Relaxed surfaces of Te3Bi8 (R-3m)

Miller indices refer to the conventional cell with roughly a = 4.5 Å, c = 66.8 Å. A slab's termination, or an adsorbate's site, needn't be the most stable one. Unless it was free, the lattice is the bulk crystal's, which may come from another functional.

A (0001) slab (8 Bi and 3 Te atoms), relaxed in r2SCAN+D4 with the first 5 atoms held:
11
Lattice="4.4756 0 0 -2.2378 3.876 0 0 0 34.3516" pbc="T T F"
Bi 0 0 13.028
Bi 2.238 1.292 15.563
Bi 0 2.584 17.196
Te 0 0 19.778
Bi 2.238 1.292 21.461
Bi 0 0 7.199
Bi 2.238 1.292 8.829
Bi 0 2.584 11.404
Te 0 2.584 23.437
Bi 0 0 25.465
Te 2.238 1.292 27.116

A (0 1 -1 17) slab (32 Bi and 12 Te atoms), relaxed in r2SCAN+D4:
44
Lattice="4.4756 0 0 2.2378 31.424 0 0 0 25.1216" pbc="T T F"
Bi 4.47 4.506 7.597
Te 2.226 21.814 7.732
Bi 2.231 6.531 7.796
Bi 4.47 9.562 8.165
Bi 4.462 23.931 8.319
Bi 2.229 11.527 8.56
Te 2.224 26.18 8.682
Bi 4.462 28.658 9.152
Bi 4.477 14.29 9.265
Te 2.221 30.568 9.476
Bi 2.236 16.254 9.776
Bi 2.231 1.827 10.242
Te 4.477 18.922 10.258
Bi 2.232 20.931 10.529
Bi 4.465 3.818 10.603
Bi 2.239 6.602 10.879
Bi 4.472 8.642 11.103
Te 4.47 23.359 11.21
Bi 2.231 25.706 11.716
Bi 2.248 11.356 11.825
Bi 4.481 13.411 12.201
Te 4.464 27.812 12.216
Te 2.249 16.073 12.905
Bi 2.233 30.473 12.921
Bi 2.228 1.104 13.297
Bi 4.483 18.178 13.406
Te 2.244 20.525 13.912
Bi 4.479 3.818 14.019
Bi 2.236 5.858 14.242
Bi 4.486 8.642 14.519
Bi 4.481 22.953 14.593
Bi 2.244 10.633 14.88
Te 2.236 24.962 14.864
Bi 4.477 27.63 15.346
Te 4.492 13.316 15.646
Bi 2.236 29.594 15.857
Bi 2.252 15.226 15.97
Te 4.49 17.705 16.439
Bi 2.246 0.933 16.562
Bi 2.252 19.953 16.802
Bi 4.481 2.898 16.956
Bi 2.245 5.93 17.325
Te 4.488 22.07 17.39
Bi 4.481 7.954 17.524

A (0 1 -1 17) slab (32 Bi and 12 Te atoms), relaxed in r2SCAN+D4:
44
Lattice="4.4756 0 0 2.2378 31.424 0 0 0 25.1216" pbc="T T F"
Bi 4.475 4.497 7.613
Bi 2.237 6.527 7.805
Te 2.238 21.811 7.763
Bi 4.474 23.868 8.148
Bi 4.475 9.592 8.173
Bi 2.237 11.554 8.609
Te 2.238 26.184 8.697
Bi 4.475 28.564 9.22
Bi 4.475 14.33 9.254
Te 2.238 30.512 9.59
Bi 2.237 16.292 9.772
Bi 2.237 1.816 10.22
Te 4.476 18.964 10.254
Bi 4.475 3.807 10.618
Bi 2.238 20.965 10.655
Bi 2.238 6.602 10.882
Bi 4.475 8.647 11.103
Te 4.476 23.362 11.157
Bi 2.238 25.633 11.701
Bi 2.237 11.376 11.856
Bi 4.475 13.441 12.21
Te 4.476 27.752 12.242
Te 2.238 16.132 12.88
Bi 2.239 30.443 12.912
Bi 2.239 1.084 13.266
Bi 4.475 18.252 13.421
Bi 4.476 3.813 14.018
Te 2.238 20.523 13.964
Bi 2.238 5.858 14.239
Bi 4.477 8.654 14.503
Bi 4.476 22.92 14.466
Bi 2.239 10.644 14.902
Te 2.237 24.92 14.868
Bi 4.477 27.592 15.349
Te 4.476 13.373 15.532
Bi 2.239 15.32 15.902
Bi 2.238 29.555 15.868
Te 4.475 17.7 16.424
Bi 2.239 0.906 16.513
Bi 4.476 2.868 16.949
Bi 2.239 20.016 16.973
Bi 2.238 5.933 17.317
Te 4.476 22.073 17.358
Bi 4.476 7.963 17.508

A (1 1 -2 12) slab (40 Bi and 15 Te atoms), relaxed in r2SCAN+D4 with the first 19 atoms held:
55
Lattice="7.752 0 0 2.584 24.1905 0 0 0 24.9213" pbc="T T F"
Bi 1.292 6.099 10.85
Bi 5.168 12.406 10.954
Te 9.044 18.493 10.969
Bi 2.584 1.401 11.388
Bi 6.46 7.616 11.454
Te 2.584 14.254 11.69
Bi 6.46 20.892 11.925
Bi 7.752 2.916 11.991
Te 3.876 10.015 12.41
Bi 7.752 16.102 12.426
Bi 3.876 22.409 12.529
Bi 5.168 5.271 12.929
Bi 1.292 11.578 13.033
Te 5.168 17.665 13.048
Bi 6.46 0.573 13.467
Bi 2.584 6.788 13.533
Te 6.46 13.426 13.769
Bi 2.584 20.064 14.004
Bi 3.876 2.088 14.07
Bi 2.496 2.763 7.481
Te 2.582 15.918 7.615
Bi 6.366 22.25 8.003
Bi 8.08 4.647 8.147
Te 3.872 11.669 8.433
Bi 7.784 17.767 8.449
Te 5.255 19.521 8.831
Bi 4.147 24.144 8.808
Bi 5.021 6.931 8.92
Bi 1.522 13.424 9.071
Bi 6.447 2.374 9.272
Te 6.491 15.314 9.507
Bi 2.813 8.745 9.849
Bi 3.95 3.972 9.875
Bi 2.557 21.601 9.911
Bi 3.832 16.921 10.09
Te 7.63 10.882 10.281
Bi 7.822 23.22 10.453
Te 7.605 9.21 14.463
Bi 7.762 21.575 14.597
Bi 3.563 15.152 14.815
Bi 1.125 4.31 14.973
Te 8.982 16.86 15.11
Bi 5.081 11.003 15.486
Bi 6.174 19.161 15.534
Bi 6.379 5.856 15.658
Te 2.4 12.408 15.83
Bi 7.828 1.404 16.035
Bi 5.292 24.175 16.087
Bi 4.125 21.26 16.29
Te 3.59 8.1 16.503
Bi 6.811 13.418 16.649
Bi 4.84 3.498 16.811
Bi 1.039 9.336 17.041
Te 4.964 15.564 17.309
Bi 2.573 5.363 17.432

A (0 2 -2 13) slab (48 Bi and 18 Te atoms), relaxed in r2SCAN+D4 with the first 27 atoms held:
66
Lattice="4.4756 0 0 2.2378 47.9826 0 0 0 25.8995" pbc="T T F"
Bi 2.238 29.175 10.769
Te 2.238 44.186 10.861
Te 4.476 12.185 11.316
Bi 4.476 27.196 11.408
Bi 4.476 42.158 11.482
Bi 2.238 9.314 11.622
Bi 2.238 24.369 11.731
Te 2.238 39.842 11.996
Bi 4.476 7.333 12.261
Bi 4.476 22.387 12.37
Bi 4.476 37.527 12.51
Bi 2.238 4.506 12.584
Te 2.238 19.517 12.676
Te 2.238 35.498 13.131
Bi 4.476 2.526 13.223
Bi 4.476 17.488 13.297
Bi 4.476 32.627 13.438
Bi 4.476 47.682 13.546
Te 2.238 15.172 13.811
Bi 2.238 30.646 14.076
Bi 2.238 45.7 14.185
Bi 4.476 12.857 14.325
Bi 4.476 27.819 14.399
Te 4.476 42.829 14.492
Te 2.238 10.828 14.947
Bi 2.238 25.839 15.039
Bi 2.238 40.801 15.113
Te 4.476 45.725 7.452
Bi 2.238 43.797 7.933
Bi 4.476 26.238 8.412
Bi 4.476 11.284 8.498
Bi 2.238 9.208 8.592
Te 4.476 41.302 8.603
Bi 2.238 24.211 8.684
Bi 2.238 38.987 9.019
Bi 4.476 6.28 9.284
Bi 2.238 4.282 9.43
Te 4.476 21.041 9.445
Te 4.476 36.929 9.439
Bi 2.238 19.042 9.638
Bi 4.476 1.416 10.131
Bi 2.238 34.245 10.181
Te 4.476 16.553 10.288
Bi 4.476 32.214 10.421
Bi 4.476 47.376 10.368
Bi 2.238 14.348 10.72
Bi 4.476 7.633 15.436
Bi 4.476 22.778 15.525
Te 4.476 38.519 15.471
Bi 2.238 5.612 15.677
Bi 2.238 20.729 15.764
Bi 2.238 36.026 16.18
Te 4.476 18.064 16.347
Bi 4.476 2.748 16.378
Bi 2.238 0.75 16.525
Te 4.476 34.093 16.564
Bi 2.238 16.01 16.825
Bi 2.238 30.912 17.14
Te 4.476 13.719 17.211
Bi 2.238 45.814 17.216
Bi 4.476 43.738 17.312
Bi 4.476 28.894 17.364
Bi 2.238 11.215 17.878
Bi 2.238 25.875 18.102
Te 4.476 9.291 18.36
Bi 4.476 23.856 18.422

A (02-27) slab (48 Bi and 18 Te atoms), relaxed in r2SCAN+D4 with the first 25 atoms held:
66
Lattice="4.4756 0 0 2.2378 45.8478 0 0 0 25.7684" pbc="T T F"
Te 4.476 18.432 10.939
Te 4.476 45.083 11.03
Te 2.238 25.887 11.121
Bi 4.476 7.222 11.319
Bi 4.476 34.357 11.507
Bi 2.238 15.646 11.696
Bi 2.238 42.878 11.904
Bi 4.476 23.982 12.055
Bi 2.238 5.366 12.263
Bi 2.238 32.503 12.452
Bi 4.476 13.791 12.641
Te 4.476 40.974 12.839
Te 2.238 21.777 12.93
Te 4.476 2.58 13.021
Bi 4.476 29.763 13.219
Bi 2.238 11.051 13.407
Bi 2.238 38.188 13.596
Bi 4.476 19.572 13.804
Bi 2.238 0.676 13.955
Bi 2.238 27.908 14.163
Bi 4.476 9.197 14.352
Bi 4.476 36.332 14.541
Te 2.238 17.668 14.739
Te 2.238 44.319 14.83
Te 4.476 25.122 14.921
Te 4.476 0.193 7.337
Te 4.476 26.897 7.539
Bi 2.238 8.544 7.607
Bi 2.238 35.795 7.892
Bi 4.476 43.986 8.147
Bi 4.476 6.615 8.325
Bi 4.475 17.048 8.313
Bi 2.239 25.053 8.272
Bi 4.476 33.843 8.486
Bi 2.237 15.011 8.731
Te 2.239 41.947 9.091
Te 4.476 22.61 9.327
Te 2.237 3.6 9.497
Bi 2.239 30.957 9.644
Bi 4.476 12.198 9.823
Bi 4.476 1.577 9.898
Bi 2.238 20.467 10.03
Bi 4.477 39.399 10.037
Bi 4.476 28.954 10.152
Bi 2.238 10.183 10.257
Bi 2.24 37.371 10.555
Bi 2.238 6.01 15.333
Bi 2.238 33.329 15.59
Bi 4.476 3.939 15.739
Bi 4.475 14.574 15.711
Bi 2.237 23.09 15.834
Bi 4.476 41.93 15.83
Bi 4.476 31.316 16.037
Bi 2.238 12.57 16.212
Te 2.238 39.973 16.306
Te 4.476 20.949 16.525
Bi 2.238 28.512 17.139
Bi 4.476 9.632 17.396
Bi 4.476 36.853 17.544
Bi 2.237 18.505 17.589
Bi 4.476 26.477 17.557
Te 2.236 0.843 17.767
Bi 2.235 44.822 17.786
Bi 2.238 7.668 17.977
Te 4.476 16.68 18.34
Bi 2.238 34.921 18.253

A (02-27) slab (48 Bi and 18 Te atoms), relaxed in r2SCAN+D4 with the first 25 atoms held:
66
Lattice="4.4756 0 0 2.2378 45.8478 0 0 0 25.7684" pbc="T T F"
Te 4.476 18.432 10.939
Te 4.476 45.083 11.03
Te 2.238 25.887 11.121
Bi 4.476 7.222 11.319
Bi 4.476 34.357 11.507
Bi 2.238 15.646 11.696
Bi 2.238 42.878 11.904
Bi 4.476 23.982 12.055
Bi 2.238 5.366 12.263
Bi 2.238 32.503 12.452
Bi 4.476 13.791 12.641
Te 4.476 40.974 12.839
Te 2.238 21.777 12.93
Te 4.476 2.58 13.021
Bi 4.476 29.763 13.219
Bi 2.238 11.051 13.407
Bi 2.238 38.188 13.596
Bi 4.476 19.572 13.804
Bi 2.238 0.676 13.955
Bi 2.238 27.908 14.163
Bi 4.476 9.197 14.352
Bi 4.476 36.332 14.541
Te 2.238 17.668 14.739
Te 2.238 44.319 14.83
Te 4.476 25.122 14.921
Te 4.476 0.209 7.326
Te 4.475 26.867 7.521
Bi 2.238 8.532 7.601
Bi 2.238 35.811 7.895
Bi 4.476 44.008 8.141
Bi 4.475 6.609 8.318
Bi 4.475 17.045 8.31
Bi 2.237 25.036 8.266
Bi 4.476 33.853 8.483
Bi 2.238 15.008 8.731
Te 2.238 41.969 9.08
Te 4.476 22.599 9.326
Te 2.238 3.601 9.5
Bi 2.238 30.964 9.654
Bi 4.476 12.179 9.817
Bi 4.475 1.584 9.902
Bi 2.238 20.464 10.029
Bi 4.476 39.4 10.036
Bi 4.476 28.96 10.156
Bi 2.238 10.171 10.259
Bi 2.238 37.375 10.561
Bi 2.238 6.109 15.317
Bi 2.238 33.34 15.595
Bi 4.476 14.563 15.713
Bi 4.475 4.055 15.752
Bi 2.238 23.095 15.83
Bi 4.476 41.929 15.851
Bi 4.476 31.332 16.047
Bi 2.238 12.565 16.211
Te 2.238 39.978 16.316
Te 4.476 20.959 16.523
Bi 2.238 28.519 17.139
Te 2.239 1.268 17.322
Bi 4.476 9.665 17.401
Bi 4.476 36.865 17.545
Bi 2.238 18.525 17.591
Bi 4.476 26.484 17.562
Bi 2.239 45.231 17.677
Bi 2.238 7.712 18.005
Bi 2.238 34.937 18.258
Te 4.476 16.713 18.359

A (01-15) slab (24 Bi and 9 Te atoms), relaxed in r2SCAN+D4 with the first 13 atoms held:
33
Lattice="4.4756 0 0 2.2378 23.3835 0 0 0 25.3657" pbc="T T F"
Bi 2.238 0.657 10.685
Bi 2.238 10.948 10.955
Te 2.238 21.202 11.214
Bi 4.476 9.022 11.746
Bi 4.476 19.227 11.991
Bi 2.238 6.229 12.287
Te 2.238 16.959 12.683
Bi 4.476 4.305 13.078
Bi 4.476 14.69 13.375
Bi 2.238 1.512 13.62
Te 2.238 12.716 14.152
Bi 2.238 22.969 14.411
Bi 4.476 9.878 14.68
Bi 4.469 12.472 7.513
Te 4.47 22.369 7.616
Bi 2.23 10.436 7.968
Bi 2.233 20.551 8.305
Bi 4.47 7.619 8.822
Bi 2.23 5.665 9.211
Te 4.467 18.077 9.262
Bi 2.233 15.844 9.682
Bi 4.479 2.644 10.166
Te 4.467 13.725 10.153
Bi 2.234 7.89 15.2
Te 4.484 20.192 15.213
Bi 2.243 18.074 15.684
Te 4.484 15.841 16.104
Bi 4.483 4.869 16.154
Bi 2.243 2.916 16.544
Bi 2.242 13.366 17.06
Bi 4.483 0.098 17.398
Te 4.481 11.548 17.749
Bi 4.483 21.445 17.853

A (01-12) slab (24 Bi and 9 Te atoms), relaxed in r2SCAN+D4 with the first 11 atoms held:
33
Lattice="4.4756 0 0 0 22.6215 0 0 0 25.6699" pbc="T T F"
Bi 2.238 15.08 11.081
Bi 0 6.654 11.412
Te 2.238 21.293 11.795
Bi 0 13.311 12.178
Bi 2.238 4.885 12.509
Bi 0 19.17 12.851
Bi 2.238 10.645 13.172
Te 0 2.172 13.498
Te 2.238 17.35 13.943
Bi 0 8.877 14.269
Bi 2.238 0.353 14.589
Bi 0 16.183 7.469
Bi 2.238 7.679 7.612
Te 0 21.894 8.015
Bi 2.238 14.243 8.158
Bi 0 5.813 8.47
Bi 2.238 19.947 8.973
Bi 0 11.496 9.511
Te 2.238 2.871 9.896
Te 0 17.848 9.971
Bi 2.238 9.525 10.124
Bi 0 0.909 10.481
Bi 0 14.371 15.17
Bi 2.238 5.979 15.469
Te 0 20.859 15.661
Bi 2.238 12.418 15.847
Bi 0 3.982 16.075
Bi 2.238 18.412 16.727
Bi 0 9.651 17.252
Te 0 16.625 17.62
Te 2.238 1.505 17.653
Bi 2.238 7.761 18.034
Bi 0 22.369 18.392

A (01-18) slab (24 Bi and 9 Te atoms), relaxed in r2SCAN+D4 with the first 13 atoms held:
33
Lattice="4.4756 0 0 0 24.7364 0 0 0 24.9096" pbc="T T F"
Bi 0 4.07 10.637
Bi 2.238 1.227 10.751
Bi 0 23.94 11.243
Te 2.238 21.054 11.338
Bi 0 18.986 11.809
Te 2.238 16.639 12.151
Bi 0 14.292 12.494
Te 2.238 12.223 12.965
Bi 0 9.337 13.06
Bi 2.238 7.314 13.551
Bi 0 4.471 13.666
Bi 2.238 2.45 14.158
Bi 0 24.344 14.273
Bi 0 3.363 7.566
Bi 2.238 1.324 7.702
Te 0 22.862 8.224
Bi 2.238 20.83 8.293
Te 0 18.406 8.758
Bi 2.238 16.086 9.061
Te 0 14.021 9.349
Bi 2.238 11.236 9.937
Bi 0 9.2 9.994
Bi 2.238 6.142 10.421
Bi 2.238 22.266 14.47
Te 0 19.329 14.91
Bi 2.238 17.249 15.221
Te 0 14.913 15.5
Bi 2.238 12.426 16.045
Te 0 10.454 16.252
Bi 0 5.279 16.735
Bi 2.238 7.295 16.673
Bi 2.238 2.26 17.22
Bi 0 0.22 17.312

A (0 2 -2 13) slab (48 Bi and 18 Te atoms), relaxed in r2SCAN+D4 with the first 28 atoms held:
66
Lattice="4.4756 0 0 2.2378 47.9826 0 0 0 26.8612" pbc="T T F"
Te 4.476 12.185 11.316
Bi 4.476 27.196 11.408
Bi 4.476 42.158 11.482
Bi 2.238 9.314 11.622
Bi 2.238 24.369 11.731
Te 2.238 39.842 11.996
Bi 4.476 7.333 12.261
Bi 4.476 22.387 12.37
Bi 4.476 37.527 12.51
Bi 2.238 4.506 12.584
Te 2.238 19.517 12.676
Te 2.238 35.498 13.131
Bi 4.476 2.526 13.223
Bi 4.476 17.488 13.297
Bi 4.476 32.627 13.438
Bi 4.476 47.682 13.546
Te 2.238 15.172 13.811
Bi 2.238 30.646 14.076
Bi 2.238 45.7 14.185
Bi 4.476 12.857 14.325
Bi 4.476 27.819 14.399
Te 4.476 42.829 14.492
Te 2.238 10.828 14.947
Bi 2.238 25.839 15.039
Bi 2.238 40.801 15.113
Bi 4.476 7.957 15.253
Bi 4.476 23.012 15.362
Te 4.476 38.485 15.627
Te 4.476 45.771 7.511
Bi 2.238 43.877 8.083
Bi 4.476 11.272 8.506
Bi 2.238 9.195 8.595
Te 4.476 41.349 8.598
Bi 2.238 39.035 9
Bi 4.476 6.3 9.242
Te 4.476 21.012 9.259
Bi 2.238 4.313 9.427
Te 4.476 36.98 9.485
Bi 2.238 19.114 9.723
Bi 4.476 1.453 10.108
Bi 2.238 34.265 10.187
Bi 4.476 32.242 10.405
Bi 4.476 47.421 10.374
Te 4.476 16.545 10.458
Bi 2.238 14.317 10.754
Te 2.238 44.282 11.04
Bi 2.238 29.212 11.071
Bi 2.238 5.916 15.59
Bi 2.238 21.001 15.97
Bi 2.238 36.036 16.185
Bi 4.476 2.822 16.355
Bi 2.238 0.818 16.515
Te 4.476 18.143 16.572
Te 4.476 34.083 16.556
Bi 2.238 15.999 16.911
Te 4.476 13.755 17.217
Bi 2.238 30.908 17.163
Bi 2.238 45.824 17.228
Bi 4.476 43.752 17.317
Bi 4.476 28.921 17.445
Bi 2.238 11.23 17.895
Bi 2.238 26.072 18.126
Bi 4.476 24.067 18.322
Te 4.476 9.327 18.375
Bi 2.238 21.221 19.002
Bi 4.476 19.159 19.309

A (0 1 -1 14) slab (64 Bi and 24 Te atoms), relaxed in r2SCAN+D4 with the first 30 atoms held:
88
Lattice="4.4756 0 0 0 57.6968 0 0 0 26.5865" pbc="T T F"
Bi 0 23.999 11.44
Bi 0 52.848 11.44
Bi 2.238 26.081 11.458
Bi 2.238 54.93 11.458
Bi 0 0.018 12.041
Bi 0 28.866 12.041
Bi 2.238 2.098 12.056
Bi 2.238 30.946 12.056
Bi 0 4.883 12.639
Bi 0 33.731 12.639
Bi 2.238 6.965 12.657
Bi 2.238 35.813 12.657
Te 0 9.786 13.269
Bi 2.238 11.907 13.318
Te 0 38.635 13.269
Bi 2.238 40.756 13.318
Te 0 14.267 13.558
Te 0 43.115 13.558
Bi 2.238 16.627 13.799
Te 0 18.748 13.848
Bi 2.238 45.475 13.799
Te 0 47.596 13.848
Bi 2.238 21.569 14.46
Bi 0 23.651 14.477
Bi 2.238 50.417 14.46
Bi 0 52.499 14.477
Bi 2.238 26.436 15.06
Bi 0 28.516 15.076
Bi 2.238 55.284 15.06
Bi 0 57.365 15.076
Te 0 14.784 7.237
Bi 2.238 16.845 7.286
Te 0 19.273 7.531
Te 0 48.198 7.558
Bi 2.238 21.799 7.984
Bi 2.238 50.515 8.024
Te 0 23.793 8.146
Te 0 52.606 8.295
Bi 2.238 26.769 8.481
Bi 2.238 55.569 8.494
Bi 0 28.76 8.876
Bi 0 57.578 8.891
Bi 2.238 2.828 9.066
Bi 2.238 31.679 9.083
Bi 0 4.816 9.39
Bi 0 33.665 9.527
Bi 2.238 7.632 9.672
Bi 2.238 36.547 9.729
Bi 0 9.62 10.125
Te 2.238 12.299 10.081
Bi 0 14.342 10.22
Te 2.238 41.287 10.191
Bi 0 38.562 10.262
Te 2.238 16.778 10.406
Bi 0 43.308 10.373
Bi 0 47.936 10.399
Bi 0 19.067 10.47
Te 2.238 45.625 10.733
Te 2.238 21.201 10.89
Te 2.238 50.03 10.946
Bi 2.238 2.488 15.455
Bi 2.238 31.386 15.584
Bi 0 4.493 15.751
Bi 0 33.423 15.875
Te 2.238 7.279 16.084
Te 2.238 36.228 16.06
Bi 0 9.224 16.341
Te 2.238 11.716 16.367
Te 2.238 40.529 16.462
Bi 0 14.007 16.629
Bi 0 38.268 16.728
Bi 0 42.907 16.689
Te 2.238 16.113 16.827
Bi 0 47.695 16.845
Bi 0 18.892 16.882
Te 2.238 44.944 16.959
Bi 2.238 20.902 17.405
Bi 2.238 49.706 17.399
Bi 0 23.745 17.644
Bi 0 52.586 17.615
Bi 2.238 25.729 18.041
Bi 2.238 54.573 18.035
Bi 0 57.529 18.224
Bi 0 28.637 18.253
Bi 2.238 1.838 18.463
Bi 2.238 30.638 18.554
Bi 2.238 35.888 18.9
Te 0 33.872 19.068

A (0 1 -1 14) slab (96 Bi and 36 Te atoms), relaxed in r2SCAN+D4 with the first 30 atoms held:
132
Lattice="4.4756 0 0 0 57.6968 0 0 0 32.6255" pbc="T T F"
Bi 2.238 21.569 14.46
Bi 0 23.651 14.477
Bi 2.238 50.417 14.46
Bi 0 52.499 14.477
Bi 2.238 26.436 15.06
Bi 0 28.516 15.076
Bi 2.238 55.284 15.06
Bi 0 57.365 15.076
Bi 2.238 2.453 15.659
Bi 0 4.535 15.676
Bi 2.238 31.301 15.659
Bi 0 33.383 15.676
Te 2.238 7.356 16.288
Bi 0 9.477 16.337
Te 2.238 36.204 16.288
Bi 0 38.326 16.337
Te 2.238 11.837 16.578
Te 2.238 40.685 16.578
Bi 0 14.196 16.818
Bi 0 43.045 16.818
Te 2.238 16.317 16.867
Te 2.238 45.166 16.867
Bi 0 19.139 17.479
Bi 2.238 21.221 17.497
Bi 0 47.987 17.479
Bi 2.238 50.069 17.497
Bi 0 24.006 18.08
Bi 2.238 26.086 18.095
Bi 0 52.854 18.08
Bi 2.238 54.934 18.095
Te 0 14.891 7.338
Bi 2.238 16.965 7.407
Te 0 19.365 7.654
Te 0 48.276 7.736
Bi 2.238 21.844 8.002
Te 0 23.843 8.029
Bi 2.238 50.547 8.064
Te 0 52.694 8.2
Bi 2.238 26.735 8.63
Bi 2.238 55.573 8.614
Bi 0 28.763 8.745
Bi 0 57.611 8.771
Bi 2.238 31.673 9.113
Bi 2.238 2.782 9.161
Bi 0 4.796 9.428
Bi 0 33.692 9.409
Bi 2.238 7.672 9.705
Bi 2.238 36.577 9.705
Bi 0 9.713 9.992
Bi 0 38.603 9.993
Te 2.238 12.458 10.221
Te 2.238 41.397 10.26
Bi 0 14.518 10.365
Bi 0 43.432 10.392
Te 2.238 16.899 10.478
Bi 0 48.056 10.622
Bi 0 19.226 10.668
Te 2.238 45.765 10.656
Te 2.238 21.348 10.958
Te 2.238 50.187 11.015
Bi 0 52.94 11.315
Bi 0 24.1 11.403
Bi 2.238 26.155 11.647
Bi 2.238 55.004 11.62
Bi 0 0.117 11.908
Bi 0 28.98 11.874
Bi 2.238 31.044 12.09
Bi 2.238 2.186 12.152
Bi 0 5.037 12.54
Bi 0 33.894 12.499
Bi 2.238 7.116 12.686
Bi 2.238 35.966 12.689
Te 0 9.913 13.035
Te 0 38.767 13.037
Bi 2.238 12.064 13.3
Bi 2.238 40.915 13.306
Te 0 43.213 13.55
Te 0 14.361 13.648
Bi 2.238 45.684 13.738
Bi 2.238 16.772 13.784
Te 0 18.83 14.001
Te 0 47.705 14.079
Bi 0 28.788 18.474
Bi 2.238 30.835 18.633
Bi 0 57.683 18.562
Bi 2.238 2.059 18.74
Te 0 33.604 18.965
Te 0 4.83 19.093
Bi 2.238 6.951 19.412
Bi 2.238 35.612 19.377
Te 0 9.308 19.594
Te 0 38.075 19.608
Bi 2.238 40.356 19.846
Bi 2.238 11.671 19.919
Te 0 42.521 20.094
Te 0 13.785 20.164
Bi 2.238 16.59 20.446
Bi 2.238 45.361 20.454
Bi 0 18.669 20.617
Bi 0 47.443 20.612
Bi 2.238 50.323 21.022
Bi 2.238 21.534 21.054
Bi 0 23.597 21.263
Bi 0 52.384 21.257
Bi 2.238 55.197 21.432
Bi 2.238 26.397 21.476
Bi 0 28.456 21.608
Bi 0 57.242 21.597
Te 2.238 31.168 21.938
Te 2.238 2.344 22.063
Bi 0 4.338 22.091
Te 2.238 6.76 22.507
Bi 0 33.218 22.53
Te 2.238 35.441 22.532
Bi 0 9.033 22.705
Bi 0 37.815 22.769
Te 2.238 11.14 22.891
Te 2.238 39.858 22.912
Bi 0 42.721 23.106
Bi 0 13.97 23.209
Bi 2.238 16.016 23.433
Bi 2.238 44.754 23.437
Bi 0 18.894 23.741
Bi 0 47.673 23.715
Bi 2.238 20.911 24.029
Bi 2.238 49.685 24.009
Bi 0 23.851 24.43
Bi 0 52.662 24.412
Bi 2.238 25.874 24.511
Bi 2.238 54.681 24.474
Bi 2.238 30.902 24.808
Te 0 28.952 25.031

A (0 1 -1 14) slab (32 Bi and 12 Te atoms), relaxed in r2SCAN+D4 with the first 17 atoms held:
44
Lattice="4.4756 0 0 0 28.8484 0 0 0 25.9255" pbc="T T F"
Bi 2.238 7.308 10.85
Bi 0 9.389 10.865
Bi 2.238 12.174 11.448
Bi 0 14.256 11.466
Te 2.238 17.077 12.078
Bi 0 19.198 12.127
Te 2.238 21.558 12.367
Bi 0 23.917 12.608
Te 2.238 26.038 12.657
Bi 0 0.011 13.269
Bi 2.238 2.093 13.286
Bi 0 4.878 13.869
Bi 2.238 6.959 13.885
Bi 0 9.743 14.468
Bi 2.238 11.825 14.485
Te 0 14.647 15.097
Bi 2.238 16.768 15.146
Bi 0 5.133 7.457
Bi 2.238 7.137 7.693
Bi 0 10.081 7.889
Bi 2.238 12.067 8.285
Bi 0 14.912 8.512
Bi 2.238 16.924 8.974
Te 0 19.695 9.101
Bi 2.238 21.81 9.313
Te 0 24.1 9.547
Bi 2.238 26.598 9.581
Te 0 28.542 9.837
Bi 2.238 2.481 10.174
Bi 0 4.487 10.467
Te 0 19.065 15.46
Bi 2.238 21.494 15.723
Te 0 23.543 15.828
Bi 2.238 26.213 15.802
Bi 0 28.201 16.253
Bi 2.238 2.154 16.547
Bi 0 4.139 16.861
Bi 2.238 7.077 17.053
Bi 0 9.075 17.441
Te 2.238 12.094 17.772
Bi 0 14.107 18.001
Te 2.238 16.603 18.214
Bi 0 18.912 18.554
Te 2.238 21.022 18.664

A (0 1 -1 14) slab (64 Bi and 24 Te atoms), relaxed in r2SCAN+D4 with the first 34 atoms held:
88
Lattice="4.4756 0 0 0 57.6968 0 0 0 26.5379" pbc="T T F"
Bi 0 4.872 11.151
Bi 2.238 6.954 11.168
Bi 0 33.72 11.151
Bi 2.238 35.802 11.168
Bi 0 9.739 11.751
Bi 2.238 11.819 11.767
Bi 0 38.587 11.751
Bi 2.238 40.667 11.767
Bi 0 14.604 12.35
Bi 2.238 16.686 12.367
Bi 0 43.452 12.35
Bi 2.238 45.534 12.367
Te 0 19.507 12.98
Bi 2.238 21.628 13.028
Te 0 48.356 12.98
Bi 2.238 50.477 13.028
Te 0 23.988 13.269
Te 0 52.836 13.269
Bi 2.238 26.348 13.51
Bi 2.238 55.196 13.51
Te 0 28.469 13.558
Te 0 57.317 13.558
Bi 2.238 2.442 14.171
Bi 0 4.524 14.188
Bi 2.238 31.29 14.171
Bi 0 33.372 14.188
Bi 2.238 7.308 14.771
Bi 0 9.389 14.787
Bi 2.238 36.157 14.771
Bi 0 38.237 14.787
Bi 2.238 12.174 15.37
Bi 0 14.256 15.387
Bi 2.238 41.022 15.37
Bi 0 43.104 15.387
Te 0 0.218 7.265
Bi 2.238 2.531 7.738
Te 0 33.28 7.806
Bi 2.238 31.3 7.933
Te 0 4.625 8.007
Bi 2.238 7.58 8.209
Bi 2.238 36.465 8.187
Bi 0 9.59 8.609
Bi 0 38.459 8.558
Bi 2.238 12.509 8.793
Bi 2.238 41.382 8.784
Bi 0 14.499 9.228
Bi 0 43.365 9.194
Bi 2.238 17.391 9.428
Bi 2.238 46.251 9.438
Te 2.238 22.158 9.879
Te 2.238 51.001 9.899
Bi 0 19.404 9.983
Bi 0 48.269 9.957
Bi 0 28.846 10.129
Bi 0 53.017 10.07
Bi 0 57.641 10.107
Bi 0 24.203 10.153
Te 2.238 26.574 10.368
Te 2.238 55.34 10.433
Te 2.238 2.042 10.656
Te 2.238 30.889 10.772
Te 2.238 45.935 15.766
Te 2.238 17.086 15.882
Te 2.238 21.484 16.105
Te 2.238 50.25 16.169
Bi 0 19.183 16.431
Bi 0 47.979 16.409
Bi 0 52.621 16.385
Bi 0 23.807 16.468
Te 2.238 25.823 16.639
Bi 0 28.556 16.58
Bi 0 57.42 16.555
Te 2.238 54.666 16.659
Bi 2.238 1.736 17.11
Bi 2.238 30.574 17.1
Bi 0 4.628 17.309
Bi 0 33.46 17.344
Bi 2.238 6.619 17.745
Bi 2.238 35.443 17.753
Bi 0 9.538 17.929
Bi 0 38.365 17.98
Bi 2.238 11.547 18.329
Bi 2.238 40.36 18.351
Te 0 14.502 18.531
Bi 2.238 45.524 18.605
Te 0 43.544 18.732
Bi 2.238 16.596 18.8
Te 0 18.909 19.273
